Relaxed structures from a DFT study of AlCl3 adsorbed on bare β-Ga2O3(010)

They can include metastable forms and reference structures, such as a clean host or a free molecule. Learned potentials proposed many of the starting structures, and made any amorphous part.

A slab (AlCl3Ga48O72), relaxed in r2SCAN+rVV10 with the first 40 atoms held:
124
Lattice="11.595 0 0 -2.9132 11.8541 0 0 0 29" pbc="T T F"
O 1.456 0.069 5.014
O 7.253 0.069 5.014
O 1.499 3.641 5.036
O 7.296 3.641 5.036
O 4.134 3.983 5
O 9.931 3.983 5
O -1.263 7.878 5.001
O 4.535 7.878 5.001
O 1.372 8.219 5.035
O 7.17 8.219 5.035
O 1.415 11.791 5.014
O 7.213 11.791 5.014
Ga 1.415 1.8 5.404
Ga 7.213 1.8 5.404
Ga -0.049 4.481 5.366
Ga 5.748 4.481 5.366
Ga 2.92 7.38 5.366
Ga 8.718 7.38 5.366
Ga 1.456 10.06 5.404
Ga 7.253 10.06 5.404
Ga 4.34 0.983 6.488
Ga 10.137 0.983 6.488
Ga 3.006 4.064 6.47
Ga 8.803 4.064 6.47
Ga -0.135 7.796 6.471
Ga 5.663 7.796 6.471
Ga -1.469 10.877 6.488
Ga 4.329 10.877 6.488
O 0.099 5.854 6.574
O 5.896 5.854 6.574
O 2.772 6.006 6.574
O 8.57 6.006 6.574
O 0.068 2.008 6.723
O 5.866 2.008 6.723
O 2.818 2.07 6.684
O 8.616 2.07 6.684
O 0.053 9.79 6.684
O 5.85 9.79 6.684
O 2.803 9.852 6.723
O 8.6 9.852 6.723
O 9.989 4.071 8.042
O 4.276 0.031 8.105
O 10.088 0.019 8.113
O 1.577 3.871 8.136
O 7.365 3.872 8.117
O 4.199 4.054 8.068
O -1.29 7.786 8.05
O 4.492 7.772 8.067
O 1.348 7.995 8.135
O 7.112 7.975 8.114
O -1.427 11.848 8.106
O 4.372 11.852 8.095
Ga 1.331 1.894 8.186
Ga 0.011 4.908 8.184
Ga 5.821 4.919 8.193
Ga 2.877 6.919 8.206
Ga 8.678 6.954 8.186
Ga 7.334 9.964 8.246
Ga 7.119 1.903 8.251
Ga 1.551 9.973 8.26
Ga 8.816 4.032 9.54
Ga -0.092 7.848 9.535
Ga 5.699 7.829 9.549
Ga 4.338 1.004 9.642
O 0.065 1.925 9.632
Ga 3.031 4.014 9.555
O 5.908 9.803 9.644
Ga -1.445 10.82 9.63
Ga 4.373 10.854 9.623
Ga 10.076 0.977 9.675
O 8.562 2.049 9.67
O 2.744 2.058 9.692
O 0.132 5.935 9.671
O 2.878 5.907 9.736
O 5.81 5.896 9.724
O 8.631 5.934 9.681
O 0.116 9.826 9.655
O 8.539 9.973 9.717
O 5.95 1.864 9.759
O 2.706 10.106 9.779
O 10.123 3.991 11.008
O -1.338 7.863 11.015
Ga 1.198 1.875 11.078
O 7.366 3.877 11.086
O 1.403 8.038 11.082
O 4.45 7.962 11.057
O 7.191 7.968 11.088
O 1.523 3.822 11.217
O 4.265 3.827 11.167
O -1.369 11.85 11.208
O 4.527 11.795 11.241
O 10.16 0.052 11.29
O 4.199 0.203 11.33
Ga 7.227 1.882 11.335
Ga 5.829 4.905 11.319
Ga 0.018 5.018 11.287
Ga 8.718 6.891 11.297
Ga 2.913 6.984 11.29
Ga 7.468 9.947 11.358
Ga 1.589 10.042 11.397
Ga 4.445 1.639 12.444
Ga 8.811 4.115 12.362
Ga 2.936 4.271 12.435
Ga 5.794 7.706 12.376
Ga -0.026 7.775 12.355
Ga 4.407 10.44 12.481
O 8.758 2.296 12.636
Ga -1.399 10.632 12.638
O 5.931 9.534 12.747
O 0.107 9.603 12.669
O 8.674 9.779 12.718
Ga 10.135 1.107 12.825
O 0.287 1.865 12.775
O 6.08 2.055 12.797
O 8.713 5.841 12.768
O 0.073 6.042 12.768
O 2.911 5.985 12.793
O 5.796 5.974 12.769
O 2.778 9.955 12.81
O 2.957 2.509 13.186
Al 1.469 1.994 14.064
Cl -0.865 11.8 14.63
Cl 9.889 0.131 14.713
Cl 1.037 3.32 15.601

A slab (AlCl3Ga48O72), relaxed in r2SCAN+rVV10 with the first 40 atoms held:
124
Lattice="11.595 0 0 -2.9132 11.8541 0 0 0 29" pbc="T T F"
O 1.456 0.069 5.014
O 7.253 0.069 5.014
O 1.499 3.641 5.036
O 7.296 3.641 5.036
O 4.134 3.983 5
O 9.931 3.983 5
O -1.263 7.878 5.001
O 4.535 7.878 5.001
O 1.372 8.219 5.035
O 7.17 8.219 5.035
O 1.415 11.791 5.014
O 7.213 11.791 5.014
Ga 1.415 1.8 5.404
Ga 7.213 1.8 5.404
Ga -0.049 4.481 5.366
Ga 5.748 4.481 5.366
Ga 2.92 7.38 5.366
Ga 8.718 7.38 5.366
Ga 1.456 10.06 5.404
Ga 7.253 10.06 5.404
Ga 4.34 0.983 6.488
Ga 10.137 0.983 6.488
Ga 3.006 4.064 6.47
Ga 8.803 4.064 6.47
Ga -0.135 7.796 6.471
Ga 5.663 7.796 6.471
Ga -1.469 10.877 6.488
Ga 4.329 10.877 6.488
O 0.099 5.854 6.574
O 5.896 5.854 6.574
O 2.772 6.006 6.574
O 8.57 6.006 6.574
O 0.068 2.008 6.723
O 5.866 2.008 6.723
O 2.818 2.07 6.684
O 8.616 2.07 6.684
O 0.053 9.79 6.684
O 5.85 9.79 6.684
O 2.803 9.852 6.723
O 8.6 9.852 6.723
O 9.988 4.071 8.042
O -1.29 7.786 8.05
O 4.275 0.031 8.104
O 10.087 0.018 8.112
O 1.576 3.871 8.136
O 7.364 3.871 8.117
O 4.199 4.053 8.068
O 4.491 7.772 8.067
O 1.347 7.995 8.136
O 7.11 7.975 8.114
O -1.428 11.848 8.106
O 4.371 11.851 8.095
Ga 1.329 1.894 8.186
Ga 0.01 4.908 8.184
Ga 5.82 4.918 8.193
Ga 2.876 6.919 8.207
Ga 8.677 6.954 8.186
Ga 7.333 9.964 8.245
Ga 7.118 1.902 8.251
Ga 1.55 9.973 8.26
Ga 8.814 4.032 9.539
Ga -0.094 7.848 9.535
Ga 5.697 7.828 9.549
Ga 4.336 1.004 9.641
O 0.062 1.925 9.631
Ga 3.029 4.013 9.555
O 5.907 9.803 9.645
Ga -1.448 10.819 9.63
Ga 4.37 10.854 9.624
Ga 10.073 0.977 9.674
O 8.559 2.049 9.669
O 2.741 2.058 9.692
O 0.13 5.934 9.671
O 2.876 5.905 9.736
O 5.806 5.895 9.724
O 8.628 5.934 9.68
O 0.114 9.826 9.655
O 8.537 9.971 9.716
O 5.947 1.865 9.758
O 2.704 10.107 9.779
O 10.119 3.991 11.008
O -1.341 7.862 11.014
Ga 1.194 1.874 11.077
O 7.362 3.877 11.085
O 1.4 8.037 11.082
O 4.446 7.961 11.056
O 7.186 7.966 11.086
O 1.518 3.821 11.217
O 4.261 3.824 11.169
O -1.373 11.849 11.208
O 4.524 11.796 11.242
O 10.156 0.051 11.288
O 4.195 0.203 11.328
Ga 7.222 1.883 11.335
Ga 5.825 4.904 11.319
Ga 0.014 5.018 11.287
Ga 8.714 6.891 11.296
Ga 2.91 6.982 11.289
Ga 7.462 9.946 11.355
Ga 1.584 10.042 11.396
Ga 4.44 1.641 12.441
Ga 8.807 4.115 12.361
Ga 2.931 4.269 12.435
Ga 5.789 7.705 12.376
Ga -0.03 7.775 12.354
Ga 4.403 10.439 12.481
O 8.753 2.295 12.635
Ga -1.405 10.63 12.637
O 5.926 9.533 12.745
O 0.102 9.603 12.668
O 8.668 9.778 12.716
Ga 10.128 1.105 12.823
O 0.28 1.862 12.773
O 6.076 2.054 12.797
O 8.707 5.842 12.766
O 0.068 6.042 12.767
O 2.905 5.983 12.792
O 5.79 5.974 12.77
O 2.773 9.955 12.809
O 2.951 2.508 13.188
Al 1.462 1.991 14.063
Cl -0.876 11.798 14.632
Cl 9.872 0.124 14.708
Cl 1.018 3.315 15.598

A slab (AlCl3Ga48O72), relaxed in r2SCAN+rVV10 with the first 40 atoms held:
124
Lattice="11.595 0 0 -2.9132 11.8541 0 0 0 29" pbc="T T F"
O 1.456 0.069 5.014
O 7.253 0.069 5.014
O 1.499 3.641 5.036
O 7.296 3.641 5.036
O 4.134 3.983 5
O 9.931 3.983 5
O -1.263 7.878 5.001
O 4.535 7.878 5.001
O 1.372 8.219 5.035
O 7.17 8.219 5.035
O 1.415 11.791 5.014
O 7.213 11.791 5.014
Ga 1.415 1.8 5.404
Ga 7.213 1.8 5.404
Ga -0.049 4.481 5.366
Ga 5.748 4.481 5.366
Ga 2.92 7.38 5.366
Ga 8.718 7.38 5.366
Ga 1.456 10.06 5.404
Ga 7.253 10.06 5.404
Ga 4.34 0.983 6.488
Ga 10.137 0.983 6.488
Ga 3.006 4.064 6.47
Ga 8.803 4.064 6.47
Ga -0.135 7.796 6.471
Ga 5.663 7.796 6.471
Ga -1.469 10.877 6.488
Ga 4.329 10.877 6.488
O 0.099 5.854 6.574
O 5.896 5.854 6.574
O 2.772 6.006 6.574
O 8.57 6.006 6.574
O 0.068 2.008 6.723
O 5.866 2.008 6.723
O 2.818 2.07 6.684
O 8.616 2.07 6.684
O 0.053 9.79 6.684
O 5.85 9.79 6.684
O 2.803 9.852 6.723
O 8.6 9.852 6.723
O 1.476 0.017 8.061
O 4.284 0.031 8.108
O 1.586 3.92 8.126
O 7.369 3.886 8.133
O 4.212 4.105 8.055
O 9.978 4.107 8.07
O -1.308 7.753 8.07
O 4.46 7.755 8.056
O 7.085 7.939 8.127
O 1.302 7.974 8.133
O 4.387 11.83 8.107
O 7.195 11.843 8.061
Ga 1.346 1.932 8.226
Ga 7.133 1.903 8.246
Ga 0.011 4.932 8.215
Ga 5.839 4.936 8.198
Ga 2.832 6.923 8.199
Ga 8.66 6.926 8.216
Ga 7.325 9.929 8.227
Ga 1.538 9.957 8.247
Ga 10.139 1.084 9.521
Ga 3.07 4.085 9.546
Ga 5.605 7.774 9.546
Ga -1.466 10.776 9.521
Ga 4.338 1.079 9.602
O 8.576 2.069 9.622
Ga 8.814 4.025 9.588
Ga -0.142 7.835 9.586
O 0.097 9.791 9.623
Ga 4.336 10.781 9.601
O 0.119 2.004 9.686
O 2.786 2.162 9.66
O 0.085 5.941 9.747
O 8.589 5.919 9.749
O 5.887 9.699 9.66
O 8.554 9.857 9.686
O 5.986 1.879 9.755
O 5.86 5.893 9.758
O 2.813 5.967 9.759
O 2.688 9.982 9.755
O 1.621 0.069 10.911
O 7.054 11.792 10.911
O 10.137 3.99 11.032
O -1.461 7.87 11.032
O 4.294 3.949 11.102
O 4.381 7.912 11.103
O 4.268 0.21 11.232
Ga 1.323 1.933 11.217
O 7.459 3.789 11.241
O 1.218 8.072 11.242
Ga 7.35 9.927 11.218
O 4.406 11.65 11.231
Ga 7.255 1.725 11.328
O 1.448 3.871 11.293
O 7.228 7.988 11.291
Ga 1.422 10.136 11.329
Ga 5.904 4.856 11.355
Ga 0.001 5.058 11.381
Ga 8.675 6.801 11.386
Ga 2.771 7.004 11.357
Ga 2.959 4.173 12.44
Ga 5.718 7.686 12.439
Ga 10.341 0.681 12.544
Ga 4.482 1.57 12.454
O 8.877 1.837 12.537
Ga 8.986 3.729 12.474
Ga -0.309 8.132 12.471
O -0.2 10.024 12.538
Ga 4.195 10.29 12.452
Ga -1.665 11.181 12.544
O 0.485 1.216 12.807
O 6.134 1.95 12.799
O 2.786 5.906 12.794
O 5.892 5.954 12.793
O 2.543 9.912 12.8
O 8.191 10.646 12.808
O 2.932 2.366 12.856
O 8.827 5.625 12.868
O -0.146 6.235 12.863
O 5.747 9.495 12.852
Cl 10.616 3.635 14.138
Al -1.452 5.932 14.092
Cl -1.951 8.225 14.127
Cl -1.416 5.945 16.223

A slab (AlCl3Ga48O72), relaxed in r2SCAN+rVV10 with the first 40 atoms held:
124
Lattice="11.595 0 0 -2.9132 11.8541 0 0 0 29" pbc="T T F"
O 1.456 0.069 5.014
O 7.253 0.069 5.014
O 1.499 3.641 5.036
O 7.296 3.641 5.036
O 4.134 3.983 5
O 9.931 3.983 5
O -1.263 7.878 5.001
O 4.535 7.878 5.001
O 1.372 8.219 5.035
O 7.17 8.219 5.035
O 1.415 11.791 5.014
O 7.213 11.791 5.014
Ga 1.415 1.8 5.404
Ga 7.213 1.8 5.404
Ga -0.049 4.481 5.366
Ga 5.748 4.481 5.366
Ga 2.92 7.38 5.366
Ga 8.718 7.38 5.366
Ga 1.456 10.06 5.404
Ga 7.253 10.06 5.404
Ga 4.34 0.983 6.488
Ga 10.137 0.983 6.488
Ga 3.006 4.064 6.47
Ga 8.803 4.064 6.47
Ga -0.135 7.796 6.471
Ga 5.663 7.796 6.471
Ga -1.469 10.877 6.488
Ga 4.329 10.877 6.488
O 0.099 5.854 6.574
O 5.896 5.854 6.574
O 2.772 6.006 6.574
O 8.57 6.006 6.574
O 0.068 2.008 6.723
O 5.866 2.008 6.723
O 2.818 2.07 6.684
O 8.616 2.07 6.684
O 0.053 9.79 6.684
O 5.85 9.79 6.684
O 2.803 9.852 6.723
O 8.6 9.852 6.723
O -1.335 7.763 8.05
O 7.288 0.007 8.084
O 10.09 0.021 8.1
O 1.56 3.892 8.137
O 7.375 3.911 8.118
O 4.169 4.103 8.078
O 9.99 4.1 8.066
O 4.481 7.767 8.065
O 1.302 7.952 8.137
O 7.092 7.976 8.129
O -1.415 11.836 8.1
O 1.397 11.842 8.064
Ga 1.333 1.91 8.249
Ga 7.149 1.925 8.229
Ga 0.021 4.931 8.202
Ga 5.801 4.919 8.196
Ga 2.864 6.918 8.214
Ga 8.632 6.929 8.195
Ga 1.553 9.935 8.245
Ga 7.33 9.957 8.238
Ga 4.329 1.086 9.523
Ga -0.184 7.787 9.532
Ga 10.132 1.064 9.596
O 2.77 2.076 9.609
Ga 3.001 4.022 9.604
Ga 8.825 4.066 9.562
Ga 5.655 7.839 9.566
Ga -1.458 10.784 9.584
Ga 4.344 10.831 9.584
O 5.927 1.961 9.675
O 8.578 2.118 9.656
O 5.857 5.936 9.716
O 8.628 5.969 9.743
O 0.094 9.711 9.655
O 5.898 9.806 9.65
O 2.762 9.911 9.735
O 8.504 9.947 9.729
O 0.176 1.873 9.755
O 0.069 5.909 9.75
O 2.811 5.925 9.752
O 1.21 11.814 10.938
O 4.387 7.89 11.046
O 7.35 0.037 11.101
O 10.088 3.949 11.099
O 4.301 3.95 11.082
O -1.382 7.913 11.104
O 10.035 0.146 11.209
O 1.617 3.807 11.238
O 7.308 3.912 11.164
O 7.072 8.018 11.215
O -1.43 11.661 11.207
Ga 1.403 1.736 11.345
Ga 7.066 1.948 11.274
Ga 5.789 4.986 11.304
Ga 8.628 6.964 11.35
O 1.47 8.025 11.286
Ga 1.51 9.978 11.259
Ga 7.292 10.072 11.304
Ga 0.081 4.88 11.351
Ga 2.907 6.836 11.372
Ga 10.205 1.517 12.427
Ga 8.746 4.158 12.425
Ga -0.03 7.704 12.419
Ga -1.561 10.318 12.44
Ga 4.525 0.835 12.499
O 2.963 1.861 12.527
Ga 3.088 3.757 12.512
Ga 5.6 7.978 12.461
Ga 4.188 10.79 12.533
O 5.722 9.86 12.597
O 5.967 1.821 12.73
O 0.246 1.934 12.795
O 8.653 2.335 12.793
O 3.064 5.683 12.829
O 8.625 5.888 12.803
O 0.117 5.976 12.794
O 5.684 6.101 12.817
O 0.023 9.544 12.784
O 8.403 9.862 12.785
O 2.436 10.769 12.859
Al 4.399 5.914 14.09
Cl 3.779 8.196 14.08
Cl 3.978 3.73 14.629
Cl 5.423 6.226 15.95
